Relaxed structures: amorphous Si59H26N15 at 2.292 g/cm³

A learned potential made each cell by melting and quenching, and DFT then relaxed it at 0 K.

A cell of the glass, at a fixed density (H32N18Si72), relaxed in r2SCAN+rVV10:
122
Lattice="11.8667 0 0 0 11.8667 0 0 0 11.8667" pbc="T T T"
Si 6.039 0.196 0.134
Si 9.911 3.194 0.19
N 4.901 3.604 0.162
Si 4.6 7.769 0.266
Si 11.013 8.856 0.441
N 7.026 5.487 0.502
Si 2.855 9.245 0.521
Si 10.9 1.132 0.558
Si 1.338 1.468 0.606
N 2.109 3.035 0.658
H 8.648 3.163 0.961
Si 5.54 2.355 1.159
Si 11.167 4.863 1.196
Si 4.738 10.479 1.294
H 2.344 5.505 1.528
H 8.626 1.084 1.601
Si 1.502 4.301 1.684
Si 7.591 0.05 1.856
Si 6.054 8.578 1.853
Si 1.037 9.662 1.903
H 4.425 1.899 2.041
Si 7.216 4.839 2.099
H 8.836 7.159 2.147
N 6.711 3.174 2.165
Si 1.812 0.012 2.302
Si 9.654 8.411 2.266
H 8.622 4.966 2.477
H 10.507 5.1 2.508
H 10.812 2.623 2.746
H 3.859 4.944 2.786
Si 11.158 0.329 2.92
Si 8.52 10.226 3.04
H 1.541 3.821 3.086
H 0.289 6.273 3.212
Si 3.831 11.228 3.266
N 6.823 0.663 3.364
N 6.297 5.636 3.361
N 11.044 1.954 3.476
Si 7.341 2.304 3.544
H 8.798 2.434 3.5
H 0.963 0.288 3.589
H 3.186 6.726 3.73
Si 4.897 4.698 3.805
Si 6.575 7.324 3.814
H 4.977 3.228 3.897
H 7.325 9.845 3.862
Si 2.276 9.667 3.955
H 2.9 1.814 4.243
Si 10.533 8.52 4.41
Si 5.746 11.706 4.476
Si 0.288 6.887 4.571
Si 10.181 10.854 4.621
H 8.675 4.564 4.698
H 6.886 2.861 4.836
H 11.444 4.1 4.763
Si 2.475 7.536 4.751
H 1.904 4.795 4.94
Si 11.106 2.694 5.03
N 5.424 7.846 5.025
Si 8.502 7.658 5.234
N 4.446 5.116 5.404
H 11.71 5.882 5.558
Si 3.186 2.039 5.69
Si 5.647 9.507 5.723
H 0.266 2.009 5.849
H 9.814 2.612 5.756
Si 2.941 4.355 5.907
Si 8.62 5.425 5.902
Si 4.751 6.656 6.109
Si 1.714 10.288 6.113
Si 5.336 1.267 6.274
H 2.134 1.294 6.431
N 3.149 7.264 6.355
H 1.12 8.938 6.401
H 9.876 5.218 6.649
H 11.603 4.285 6.925
H 11.131 7.835 6.879
Si 9.865 11.555 6.947
Si 7.547 8.952 7.015
Si 3.817 9.938 7.146
N 2.44 4.881 7.489
Si 6.892 5.013 7.462
N 5.698 6.313 7.498
Si 0.272 11.404 7.527
Si 2.272 6.613 7.689
Si 6.022 2.881 7.815
Si 0.148 7.557 8.053
Si 4.795 11.812 8.121
Si 11.354 3.953 8.348
Si 9.399 1.421 8.441
Si 6.623 7.445 8.469
N 9.905 3.089 8.56
Si 8.553 10.341 8.588
Si 2.39 3.643 8.684
Si 4.03 2.01 8.819
N 0.812 2.929 8.815
Si 0.678 1.193 9.108
N 3.102 7.107 9.146
Si 3.681 8.783 9.145
Si 0.336 9.636 9.094
Si 7.368 1.851 9.338
Si 8.364 5.869 9.277
Si 10.776 6.048 9.339
Si 6.607 11.517 9.692
Si 8.894 3.553 9.937
H 5.999 4.942 10.04
N 2.891 4.407 10.166
Si 5.759 8.764 10.204
Si 10.595 0.392 10.253
Si 10.269 9.959 10.278
Si 2.246 10.129 10.362
N 3.63 1.753 10.532
Si 2.956 6.084 10.545
Si 2.316 0.582 10.573
H 1.737 6.517 11.275
Si 3.353 3.237 11.367
Si 5.61 5.049 11.467
Si 8.228 6.516 11.529
N 4.311 6.171 11.597
Si 10.649 6.59 11.64
H 8.326 9.882 11.721
Si 7.406 8.703 11.86

A cell of the glass, at a fixed density (H32N18Si72), relaxed in r2SCAN+rVV10:
122
Lattice="11.8667 0 0 0 11.8667 0 0 0 11.8667" pbc="T T T"
H 5.063 9.489 0.011
N 9.326 0.069 0.105
N 0.202 11.062 0.068
Si 11.402 7.797 0.251
N 2.532 9.146 0.43
Si 4.868 0.58 0.546
H 4.344 5.007 0.521
H 9.623 2.642 0.559
Si 7.579 8.513 0.66
H 4.319 1.916 0.827
Si 7.743 11.757 0.794
Si 1.479 5.695 0.949
Si 3.051 7.527 0.997
Si 10.63 11.205 1.036
N 7.192 10.159 1.063
N 7.103 3.035 1.161
H 1.519 1.133 1.271
H 7.056 4.046 1.263
H 10.277 9.826 1.427
H 11.549 2.674 1.575
Si 9.402 5.318 1.663
H 3.838 3.556 1.926
Si 11.418 6.319 2.025
N 4.854 11.471 1.974
Si 0.972 2.202 2.144
H 1.725 10.781 2.129
H 10.916 0.165 2.233
Si 2.445 3.994 2.184
H 5.201 8.858 2.199
Si 5.92 10.145 2.256
N 7.892 0.575 2.432
Si 7.91 6.96 2.43
Si 7.581 2.28 2.67
H 5.507 4.68 2.868
H 3.279 1.369 2.969
H 9.219 10.302 2.977
N 2.235 10.782 3.007
Si 3.607 11.807 3.131
Si 3.349 7.411 3.337
Si 9.242 3.745 3.408
Si 6.338 5.669 3.613
Si 8.198 11.176 3.605
N 6.747 10.228 3.753
Si 2.313 5.416 3.993
Si 2.251 9.369 4.005
H 11.634 10.515 4.009
Si 0.139 6.183 4.235
H 5.372 0.964 4.315
Si 0.586 1.599 4.344
Si 6.168 2.182 4.511
H 4.096 11.511 4.49
Si 8.515 7.383 4.652
Si 5.186 7.289 4.751
Si 10.746 2.976 4.978
H 5.305 3.281 5.01
Si 8.074 5.011 5.037
Si 0.437 8.31 4.964
Si 6.733 8.987 4.978
Si 11.505 11.52 5.098
H 3.513 1.618 5.471
H 7.179 1.838 5.565
Si 10.026 8.825 5.593
Si 9.284 11.183 5.678
Si 2.213 2.166 5.873
H 9.846 2.223 5.922
Si 3.533 9.669 5.892
Si 2.157 4.455 6.116
Si 11.68 4.782 6.065
H 4.953 1.261 6.334
Si 2.262 7.789 6.605
Si 5.759 10.141 6.737
Si 5.223 6.755 7.072
H 1.794 1.558 7.161
Si 0.381 10.805 7.209
Si 8.209 4.089 7.298
Si 5.235 0.471 7.538
Si 0.315 8.507 7.465
Si 3.142 5.89 7.594
Si 10.026 7.654 7.619
Si 10.171 5.333 7.722
Si 2.658 10.679 7.748
Si 8.574 11.671 7.873
H 11.635 2.42 8.208
Si 6.938 5.774 8.246
N 3.749 0.071 8.322
H 4.831 3.975 8.252
H 7.864 6.948 8.35
Si 5.554 8.65 8.478
N 6.057 1.624 8.593
Si 7.806 1.92 8.608
H 1.32 0.765 8.8
Si 10.581 10.946 8.854
Si 5.068 2.903 9.246
Si 3.427 9.122 9.244
Si 9.279 9.035 9.277
Si 7.252 10.139 9.29
H 2.676 7.869 9.518
Si 11.826 2.876 9.631
N 1.547 0.453 9.751
N 3.563 2.314 9.81
Si 3.239 0.636 9.861
Si 10.677 4.865 9.933
Si 2.688 5.605 9.852
Si 2.213 3.352 10.226
H 1.072 9.508 10.165
N 8.291 2.161 10.315
Si 0.043 0.088 10.464
N 5.988 3.552 10.542
Si 6.478 5.258 10.488
N 11.189 1.634 10.673
Si 0.573 6.172 10.718
Si 9.319 7.816 11.208
Si 9.62 1.678 11.306
Si 8.804 5.496 11.254
Si 3.782 9.947 11.328
N 3.816 11.69 11.263
Si 6.935 2.421 11.432
Si 4.414 6.154 11.433
H 2.007 3.146 11.689
Si 0.938 9.492 11.655
N 6.493 0.786 11.846
H 6.406 7.962 11.794

A cell of the glass, at a fixed density (H31N19Si72), relaxed in r2SCAN+rVV10:
122
Lattice="11.8889 0 0 0 11.8889 0 0 0 11.8889" pbc="T T T"
H 4.493 1.592 0.085
N 1.934 2.371 0.076
Si 4.926 5.404 0.209
H 5.583 7.688 0.175
N 2.65 11.56 0.241
Si 10.03 9.337 0.42
Si 3.523 10.097 0.457
Si 3.152 1.28 0.66
Si 7.912 8.316 0.677
N 3.387 4.811 0.846
Si 8.444 3.917 0.865
H 0.106 11.375 0.921
H 6.05 5.207 1.133
H 7.176 3.233 1.237
Si 6.384 10.042 1.248
Si 7.806 11.863 1.312
H 8.395 5.298 1.45
Si 0.868 6.884 1.889
H 11.374 3.931 1.952
H 0.939 9.689 2.005
N 3.528 9.481 2.102
Si 9.883 10.996 2.078
Si 10.161 3.099 2.23
Si 2.582 5.316 2.335
Si 1.99 8.82 2.608
H 5.263 6.099 2.696
Si 8.598 7.44 2.695
Si 6.656 1.245 2.889
Si 3.071 1.533 2.922
H 3.38 6.405 2.945
H 1.329 11.057 2.901
Si 10.87 7.451 3.149
Si 4.89 9.924 3.131
Si 10.789 0.962 3.203
Si 1.206 0.43 3.64
H 4.547 3.878 3.832
Si 4.779 0.309 3.946
Si 3.068 3.607 3.905
Si 10.496 9.618 3.967
Si 9.091 3.985 4.107
Si 5.663 6.307 4.098
Si 8.181 9.345 4.099
Si 7.898 5.964 4.369
Si 7.414 11.563 4.516
H 0.265 3.601 4.569
Si 7.648 2.297 4.704
Si 5.965 8.56 4.745
H 1.866 5.503 4.783
Si 1.827 8.762 4.963
Si 11.038 6.523 5.213
Si 11.005 4.235 5.287
Si 9.602 0.903 5.389
N 6.24 2.869 5.607
Si 1.397 6.62 5.648
Si 11.883 10.118 5.751
H 10.521 1.986 5.912
Si 1.561 11.883 5.928
Si 5.009 1.607 5.958
Si 4.368 5.99 6.028
Si 2.824 2.704 6.103
Si 6.052 4.452 6.247
N 1.483 1.628 6.513
Si 7.783 6.473 6.757
Si 6.882 11.454 6.822
Si 5.768 7.733 6.923
Si 2.778 9.457 6.926
N 2.917 11.225 6.864
Si 9.952 7.205 7.112
H 6.237 10.16 7.152
N 5.835 0.867 7.331
Si 9.165 11.412 7.293
N 7.338 4.846 7.357
N 2.687 3.631 7.532
Si 10.859 3.727 7.509
H 9.485 3.207 7.616
H 3.087 4.562 7.57
Si 10.616 9.371 7.703
Si 0.346 1.918 7.816
H 11.531 0.612 7.873
Si 1.304 6.614 7.956
H 8.022 2.411 8.269
Si 0.991 8.89 8.369
Si 11.14 5.781 8.522
Si 4.359 8.801 8.522
Si 3.239 11.652 8.535
H 2.508 6.041 8.587
Si 7.498 3.737 8.693
N 3.769 1.358 8.935
Si 5.491 1.512 8.914
Si 2.726 2.733 9.003
H 4.992 5.596 9.04
N 4.425 10.5 9.092
N 5.88 3.204 9.168
H 1.956 11.464 9.25
N 1.148 2.165 9.332
H 7.229 7.254 9.438
Si 9.345 0.014 9.577
H 10.691 0.504 10.003
Si 4.907 4.419 9.973
Si 9.654 9.645 9.963
H 6.749 9.843 9.959
N 6.189 0.498 10.133
N 3.298 3.852 10.142
H 9.953 3.188 10.201
Si 8.319 7.772 10.325
Si 5.629 10.76 10.281
H 2.799 6.543 10.406
Si 8.974 4.263 10.534
Si 10.142 6.301 10.53
Si 3.69 7.705 10.596
Si 1.121 9.181 10.704
Si 0.695 1.702 10.933
Si 7.691 0.854 10.959
H 7.733 2.33 11.063
H 11.284 2.288 11.333
N 2.745 8.954 11.328
H 1.113 4.734 11.37
Si 2.383 3.994 11.585
Si 0.976 11.388 11.598
N 4.847 7.088 11.706
Si 11.608 7.637 11.871
N 5.163 10.307 11.885

A cell of the glass, at a fixed density (H32N18Si72), relaxed in r2SCAN+rVV10:
122
Lattice="11.8667 0 0 0 11.8667 0 0 0 11.8667" pbc="T T T"
Si 7.518 4.994 0.104
Si 7.177 7.827 0.101
Si 9.267 2.719 0.245
H 6.075 4.858 0.218
H 4.414 9.879 0.613
Si 10.119 10.404 0.587
Si 0.327 1.855 0.707
Si 3.176 6.201 0.719
N 8.071 6.524 0.747
Si 6.766 0.992 0.778
N 6.991 9.416 0.781
H 3.951 1.832 0.933
Si 0.399 11.337 1.002
N 8.368 3.878 1.123
N 10.563 2.135 1.209
Si 11.299 6.346 1.289
Si 1.796 9.496 1.365
H 5.192 3.757 1.471
Si 11.44 8.687 1.524
H 2.273 2.028 1.718
Si 5.067 2.323 1.816
N 1.435 2.609 1.822
Si 8.107 10.289 1.785
N 7.446 0.005 2.003
H 6.082 5.968 2.054
Si 9.144 6.445 2.126
Si 1.438 5.883 2.296
Si 4.705 6.242 2.472
H 4.785 10.894 2.664
Si 8.395 4.391 2.816
Si 10.354 1.648 2.898
Si 1.912 3.764 3.07
H 6.781 7.468 3.075
H 7.008 4.225 3.308
Si 0.185 0.129 3.365
Si 8.231 0.789 3.372
H 4.342 5.089 3.352
N 8.263 9.609 3.395
Si 8.111 7.874 3.54
Si 2.443 9.307 3.636
Si 3.808 2.531 3.836
H 7.333 1.882 3.851
Si 11.234 8.741 3.903
H 11.164 4.527 3.957
Si 4.298 8.003 3.961
Si 1.256 7.371 4.125
Si 5.032 10.693 4.117
Si 10.066 3.54 4.167
Si 2.105 0.954 4.347
N 5.623 9.088 4.457
H 6.133 11.64 4.54
Si 8.216 10.771 4.739
N 8.376 7.036 5.063
H 6.877 4.848 5.199
H 9.763 10.742 5.271
Si 11.408 10.822 5.281
Si 3.106 11.043 5.347
Si 1.321 4.19 5.426
Si 10.037 7.436 5.426
Si 7.234 6.051 5.963
Si 0.204 6.285 6.012
Si 4.112 6.91 6.032
Si 6.19 8.704 6.046
Si 4.527 3.077 6.063
H 8.024 0.988 6.19
N 5.86 7.021 6.198
Si 1.267 1.993 6.287
H 6.001 3.054 6.282
Si 9.948 2.907 6.421
H 7.581 8.965 6.405
Si 3.22 4.883 6.66
N 3.907 0.06 6.782
Si 11.179 0.906 6.878
H 8.537 2.918 6.878
Si 1.701 9.936 7.039
N 5.198 9.596 7.158
Si 7.613 0.057 7.278
Si 5.361 11.271 7.308
Si 3.286 1.579 7.361
Si 11.049 4.687 7.55
N 7.886 5.605 7.492
Si 10.074 8.496 7.455
Si 3.673 8.694 7.49
Si 0.473 8.026 7.765
Si 9.42 6.296 7.988
H 6.453 7.767 8.409
Si 8.673 10.141 8.402
H 7.549 1.009 8.458
H 7.038 3.31 8.578
Si 7.076 4.772 8.806
H 5.669 5.267 8.848
Si 2.604 5.127 8.964
H 5.257 11.822 9.001
H 2.743 6.604 9.055
Si 10.779 1.095 9.223
H 9.673 2.102 9.174
Si 2.205 10.8 9.206
Si 6.987 8.788 9.324
Si 0.408 4.475 9.523
Si 2.727 1.176 9.62
Si 3.889 9.097 9.787
H 5.76 2.088 10.022
Si 0.647 7.908 10.123
Si 10.06 10.93 10.131
Si 8.976 6.526 10.184
N 5.589 9.431 10.207
Si 4.973 0.864 10.286
Si 0.686 2.243 10.283
N 7.922 5.104 10.298
N 7.987 7.945 10.466
Si 0.341 10.157 10.463
H 8.109 1.152 10.753
H 9.909 3.3 10.923
H 4.874 3.926 10.935
Si 11.193 6.15 10.872
Si 3.496 4.45 11.013
N 5.812 0.008 11.549
H 2.66 3.334 11.511
Si 2.588 8.137 11.452
N 7.998 1.66 11.628
H 5.794 7.305 11.824
Si 5.679 10.167 11.776

A cell of the glass, at a fixed density (H32N18Si72), relaxed in r2SCAN+rVV10:
122
Lattice="11.8667 0 0 0 11.8667 0 0 0 11.8667" pbc="T T T"
Si 1.918 0.157 0.199
Si 9.902 10.06 0.21
Si 5.053 6.493 0.251
H 0.789 6.714 0.35
Si 11.495 0.706 0.435
Si 1.678 3.84 0.581
H 7.479 8.205 0.685
Si 6.343 0.121 0.96
Si 8.855 0.208 1.01
Si 5.08 2.165 1.055
H 11.367 5.238 1.249
Si 2.875 10.132 1.185
H 10.833 9.799 1.335
Si 3.362 5.243 1.398
Si 5.192 10.006 1.357
Si 6.316 7.964 1.588
N 8.904 5.294 1.704
Si 0.279 2.455 1.835
H 10.826 7.744 1.896
H 6.38 4.93 2.029
Si 10.438 4.858 2.342
H 0.126 10.723 2.25
H 8.467 9.377 2.371
H 6.899 2.841 2.706
N 10.84 3.239 2.742
Si 7.535 5.558 2.706
Si 3.912 3.42 2.824
Si 1.898 6.32 2.804
Si 1.458 10.698 2.924
N 7.015 7.19 3.048
Si 11.636 7.23 3.027
Si 8.542 0.427 3.339
H 7.095 0.149 3.576
Si 1.075 1.111 3.593
H 5.237 10.964 3.576
N 10.745 5.877 3.688
N 2.55 7.704 3.657
Si 8.868 9.47 3.789
Si 7.467 3.035 4.063
H 9.906 8.456 4.091
Si 1.238 8.744 4.121
N 9.462 11.036 4.084
N 8.789 1.929 4.163
Si 10.411 2.464 4.223
N 7.91 4.719 4.163
N 11.353 1.034 4.422
Si 6.612 7.875 4.591
N 5.029 8.482 4.555
H 11.791 10.314 4.632
Si 1.782 4.904 4.723
Si 4.765 10.178 4.729
Si 4.128 5.037 4.814
Si 3.784 7.329 4.764
N 7.508 9.32 4.817
H 3.298 10.39 4.87
Si 2.046 2.601 5.028
Si 10.848 11.374 5.009
H 6.456 2.739 5.079
Si 10.867 5.313 5.295
H 5.116 1.492 5.48
N 10.577 3.61 5.494
H 1.38 8.957 5.581
Si 8.013 5.455 5.718
N 0.598 5.701 5.843
N 6.872 6.748 5.878
H 8.02 11.609 6.052
Si 3.834 1.755 6.162
H 1.132 2.374 6.227
N 9.583 6.084 6.168
Si 7.242 10.375 6.179
N 5.549 10.702 6.171
H 9.088 8.684 6.318
H 7.582 4.333 6.571
H 7.437 1.762 6.669
N 10.816 11.14 6.725
Si 3.032 7.374 6.957
Si 9.758 7.589 7.025
N 11.417 8.094 6.995
Si 2.727 11.776 6.976
Si 0.779 6.848 7.142
Si 10.643 3.054 7.161
Si 4.179 5.231 7.251
Si 6.062 6.58 7.444
Si 11.596 9.748 7.532
H 7.527 9.753 7.489
H 1.203 9.897 7.545
Si 4.582 10.548 7.598
Si 10.815 0.69 7.825
H 0.014 3.627 7.765
Si 7.506 1.933 8.141
Si 3.873 3.066 8.081
Si 4.686 8.334 8.294
Si 1.181 0.595 8.559
Si 8.877 3.812 8.584
H 11.057 9.847 8.912
Si 7.576 5.743 8.967
H 7.837 8.716 9.137
Si 8.863 7.638 9.166
Si 8.957 0.557 9.288
Si 5.531 2.054 9.335
Si 0.832 5.952 9.319
H 8.56 10.999 9.444
Si 2.111 2.493 9.533
Si 3.149 5.719 9.465
Si 4.607 11.755 9.569
Si 2.311 11.083 10.019
H 3.576 4.57 10.339
Si 0.443 3.956 10.422
Si 4.004 7.679 10.417
H 7.065 9.869 10.519
Si 9.963 3.774 10.701
H 11.365 1.181 10.876
H 10.694 10.566 10.91
Si 0.356 7.484 11.009
Si 6.749 5.236 11.066
Si 2.173 8.982 11.079
Si 5.864 10.55 11.064
Si 9.885 7.76 11.242
Si 8.716 1.878 11.254
Si 6.542 2.921 11.265
Si 3.039 2.112 11.715
Si 8.933 5.633 11.86

A cell of the glass, at a fixed density (H31N19Si72), relaxed in r2SCAN+rVV10:
122
Lattice="11.8889 0 0 0 11.8889 0 0 0 11.8889" pbc="T T T"
Si 4.775 0.627 0.009
H 2.033 11.72 0.022
N 11.345 6.431 0.161
H 3.754 7.043 0.312
Si 2.424 10.343 0.418
Si 5.744 4.208 0.483
Si 5.216 6.7 0.463
Si 8.078 9.325 0.499
H 0.336 6.187 0.601
H 2.456 4.712 0.946
Si 10.395 7.655 0.869
N 11.427 9.056 0.883
H 2.019 1.781 1.011
Si 10.694 0.943 1.077
Si 6.204 1.873 1.331
H 11.306 2.29 1.299
Si 5.984 8.768 1.325
Si 7.883 4.835 1.436
H 8.87 9.843 1.653
H 7.893 6.277 1.81
Si 8.438 1.274 1.95
H 1.64 7.34 1.984
N 11.592 11.783 2.192
H 9.999 7.4 2.263
Si 11.516 10.027 2.312
H 5.435 11.475 2.31
H 0.803 5.384 2.412
H 3.402 4.325 2.632
H 5.831 1.853 2.77
Si 2.511 10.533 2.776
Si 8.638 3.345 3.012
H 5.312 6.507 2.981
Si 5.525 10.217 3.099
N 1.092 9.579 3.164
H 10.399 9.621 3.184
N 2.227 0.255 3.349
Si 1.366 7.871 3.336
Si 0.539 0.64 3.555
H 5.403 3.454 3.613
N 3.884 9.846 3.6
H 8.118 7.793 3.709
N 0.303 2.361 3.82
Si 0.222 5.396 3.782
Si 10.794 3.49 3.918
Si 4.024 3.886 3.892
H 4.75 0.741 3.979
H 9.474 5.81 3.998
N 0.028 7.094 4.136
Si 8.612 0.519 4.188
H 9.797 11.517 4.213
Si 5.481 6.327 4.444
N 2.656 7.494 4.415
Si 3.379 0.924 4.467
N 3.08 2.621 4.591
Si 8.449 6.674 4.638
N 7.02 5.683 4.795
N 1.486 4.813 4.875
N 4.21 5.253 4.948
Si 3.817 8.683 4.886
Si 6.896 10.995 4.858
Si 1.465 3.065 4.977
Si 7.452 3.995 4.997
N 0.123 11.753 5.073
N 5.319 7.867 5.211
Si 2.701 5.994 5.328
H 2.119 10.14 5.334
H 10.506 3.539 5.382
Si 0.674 10.179 5.596
Si 11.696 7.965 5.694
H 3.233 0.309 5.811
H 8.654 4.206 5.864
H 3.553 9.345 6.176
Si 9.45 1.574 6.32
Si 11.67 0.996 6.352
N 0.971 2.274 6.433
H 11.287 5.492 6.402
Si 9.471 7.851 6.405
Si 8.037 9.64 6.363
Si 6.076 2.848 6.547
Si 6.351 0.536 6.702
Si 6.168 8.193 6.745
N 2.709 6.489 6.981
Si 8.495 11.649 7.495
Si 4 3.272 7.637
Si 1.448 7.583 7.622
H 11.819 0.322 7.672
Si 10.963 5.29 7.84
Si 1.099 9.943 7.836
Si 1.762 2.606 7.958
Si 9.425 3.441 8
Si 3.84 5.579 8
Si 4.912 9.599 8.024
Si 6.082 6.25 8.134
Si 7.145 4.087 8.243
Si 4.843 0.009 8.337
Si 9.979 7.302 8.661
H 4.438 2.944 9.048
Si 2.616 11.316 8.959
Si 0.868 4.435 9.1
Si 11.211 9.352 9.327
Si 9.673 11.138 9.464
Si 3.424 9.256 9.751
Si 1.385 1.162 9.858
Si 6.152 9.429 9.924
Si 2.753 5.456 10.026
Si 1.838 7.545 10.043
Si 6.252 0.901 10.148
Si 10.284 3.064 10.221
Si 6.269 7.137 10.28
Si 6.722 3.298 10.397
N 11.803 3.903 10.452
Si 8.539 6.793 10.53
Si 10.964 0.84 10.606
Si 7.745 10.952 10.708
Si 8.655 4.409 11.198
H 0.378 3.749 11.344
H 11.056 5.679 11.436
Si 0.603 9.102 11.364
Si 2.795 1.898 11.625
Si 3.41 4.141 11.83
N 9.011 7.947 11.782
Si 4.684 10.118 11.766
